Relaxed structures from a DFT study of a single Ru adatom on bare GaAs(110)

They can include metastable forms and reference structures, such as a clean host or a free molecule. Learned potentials proposed many of the starting structures, and made any amorphous part.

A clean slab (30 As and 30 Ga atoms), relaxed in r2SCAN+rVV10 with the first 24 atoms held:
60
Lattice="11.9803 0 0 0 11.2952 0 0 0 24" pbc="T T F"
As 1.997 1.584 2
As 5.99 1.584 2
As 9.984 1.584 2
As 1.997 7.231 2
As 5.99 7.231 2
As 9.984 7.231 2
Ga 0 0.396 2.671
Ga 3.993 0.396 2.671
Ga 7.987 0.396 2.671
Ga 0 6.044 2.671
Ga 3.993 6.044 2.671
Ga 7.987 6.044 2.671
Ga 1.997 2.787 4.158
Ga 5.99 2.787 4.158
Ga 9.984 2.787 4.158
As 0 4.21 4.238
As 3.993 4.21 4.238
As 7.987 4.21 4.238
Ga 1.997 8.434 4.158
Ga 5.99 8.434 4.158
Ga 9.984 8.434 4.158
As 0 9.858 4.238
As 3.993 9.858 4.238
As 7.987 9.858 4.238
As 1.997 1.432 6.231
As 5.99 1.432 6.231
As 9.984 1.432 6.231
Ga 0 5.645 6.233
Ga 3.993 5.645 6.233
Ga 7.987 5.645 6.233
As 1.997 7.08 6.231
As 5.99 7.08 6.231
As 9.984 7.08 6.231
Ga 0 11.293 6.233
Ga 3.993 11.293 6.233
Ga 7.987 11.293 6.233
As 0 4.21 8.227
As 3.993 4.21 8.227
As 7.987 4.21 8.227
As 0 9.858 8.227
As 3.993 9.858 8.227
As 7.987 9.858 8.227
Ga 1.997 2.787 8.302
Ga 5.99 2.787 8.302
Ga 9.984 2.787 8.302
Ga 1.997 8.435 8.302
Ga 5.99 8.435 8.302
Ga 9.984 8.435 8.302
Ga 0 0.4 9.792
Ga 3.993 0.4 9.792
Ga 7.987 0.4 9.792
Ga 0 6.047 9.792
Ga 3.993 6.047 9.792
Ga 7.987 6.047 9.792
As 1.997 1.587 10.462
As 5.99 1.587 10.462
As 9.984 1.587 10.462
As 1.997 7.234 10.462
As 5.99 7.234 10.462
As 9.984 7.234 10.462

A clean slab (30 As and 30 Ga atoms), relaxed in rev-vdW-DF2 with the first 24 atoms held:
60
Lattice="11.9803 0 0 0 11.2952 0 0 0 24" pbc="T T F"
As 1.997 1.584 2
As 5.99 1.584 2
As 9.984 1.584 2
As 1.997 7.231 2
As 5.99 7.231 2
As 9.984 7.231 2
Ga 0 0.396 2.671
Ga 3.993 0.396 2.671
Ga 7.987 0.396 2.671
Ga 0 6.044 2.671
Ga 3.993 6.044 2.671
Ga 7.987 6.044 2.671
Ga 1.997 2.787 4.158
Ga 5.99 2.787 4.158
Ga 9.984 2.787 4.158
As 0 4.21 4.238
As 3.993 4.21 4.238
As 7.987 4.21 4.238
Ga 1.997 8.434 4.158
Ga 5.99 8.434 4.158
Ga 9.984 8.434 4.158
As 0 9.858 4.238
As 3.993 9.858 4.238
As 7.987 9.858 4.238
As 1.997 1.443 6.277
As 5.99 1.443 6.277
As 9.984 1.443 6.277
Ga 0 5.636 6.274
Ga 3.993 5.636 6.274
Ga 7.987 5.636 6.274
As 1.997 7.091 6.277
As 5.99 7.091 6.277
As 9.984 7.091 6.277
Ga 0 11.283 6.274
Ga 3.993 11.283 6.274
Ga 7.987 11.283 6.274
As 0 4.217 8.305
As 3.993 4.217 8.305
As 7.987 4.217 8.305
As 0 9.864 8.305
As 3.993 9.864 8.305
As 7.987 9.864 8.305
Ga 1.997 2.766 8.401
Ga 5.99 2.766 8.401
Ga 9.984 2.766 8.401
Ga 1.997 8.414 8.401
Ga 5.99 8.414 8.401
Ga 9.984 8.414 8.401
Ga 0 0.391 9.934
Ga 3.993 0.391 9.934
Ga 7.987 0.391 9.934
Ga 0 6.039 9.934
Ga 3.993 6.039 9.934
Ga 7.987 6.039 9.934
As 1.997 1.614 10.623
As 5.99 1.614 10.623
As 9.984 1.614 10.623
As 1.997 7.261 10.623
As 5.99 7.261 10.623
As 9.984 7.261 10.623

A clean slab (30 As and 30 Ga atoms), relaxed in PBEsol with the first 24 atoms held:
60
Lattice="11.9803 0 0 0 11.2952 0 0 0 24" pbc="T T F"
As 1.997 1.584 2
As 5.99 1.584 2
As 9.984 1.584 2
As 1.997 7.231 2
As 5.99 7.231 2
As 9.984 7.231 2
Ga 0 0.396 2.671
Ga 3.993 0.396 2.671
Ga 7.987 0.396 2.671
Ga 0 6.044 2.671
Ga 3.993 6.044 2.671
Ga 7.987 6.044 2.671
Ga 1.997 2.787 4.158
Ga 5.99 2.787 4.158
Ga 9.984 2.787 4.158
As 0 4.21 4.238
As 3.993 4.21 4.238
As 7.987 4.21 4.238
Ga 1.997 8.434 4.158
Ga 5.99 8.434 4.158
Ga 9.984 8.434 4.158
As 0 9.858 4.238
As 3.993 9.858 4.238
As 7.987 9.858 4.238
Ga 0 0.001 6.235
Ga 3.993 0.001 6.235
Ga 7.987 0.001 6.235
As 1.997 1.437 6.235
As 5.99 1.437 6.235
As 9.984 1.437 6.235
Ga 0 5.648 6.235
Ga 3.993 5.648 6.235
Ga 7.987 5.648 6.235
As 1.997 7.084 6.235
As 5.99 7.084 6.235
As 9.984 7.084 6.235
As 0 4.211 8.232
As 3.993 4.211 8.232
As 7.987 4.211 8.232
As 0 9.858 8.232
As 3.993 9.858 8.232
As 7.987 9.858 8.232
Ga 1.997 2.784 8.313
Ga 5.99 2.784 8.313
Ga 9.984 2.784 8.313
Ga 1.997 8.431 8.313
Ga 5.99 8.431 8.313
Ga 9.984 8.431 8.313
Ga 0 0.412 9.788
Ga 3.993 0.412 9.788
Ga 7.987 0.412 9.788
Ga 0 6.06 9.788
Ga 3.993 6.06 9.788
Ga 7.987 6.06 9.788
As 1.997 1.599 10.481
As 5.99 1.599 10.481
As 9.984 1.599 10.481
As 1.997 7.246 10.481
As 5.99 7.246 10.481
As 9.984 7.246 10.481
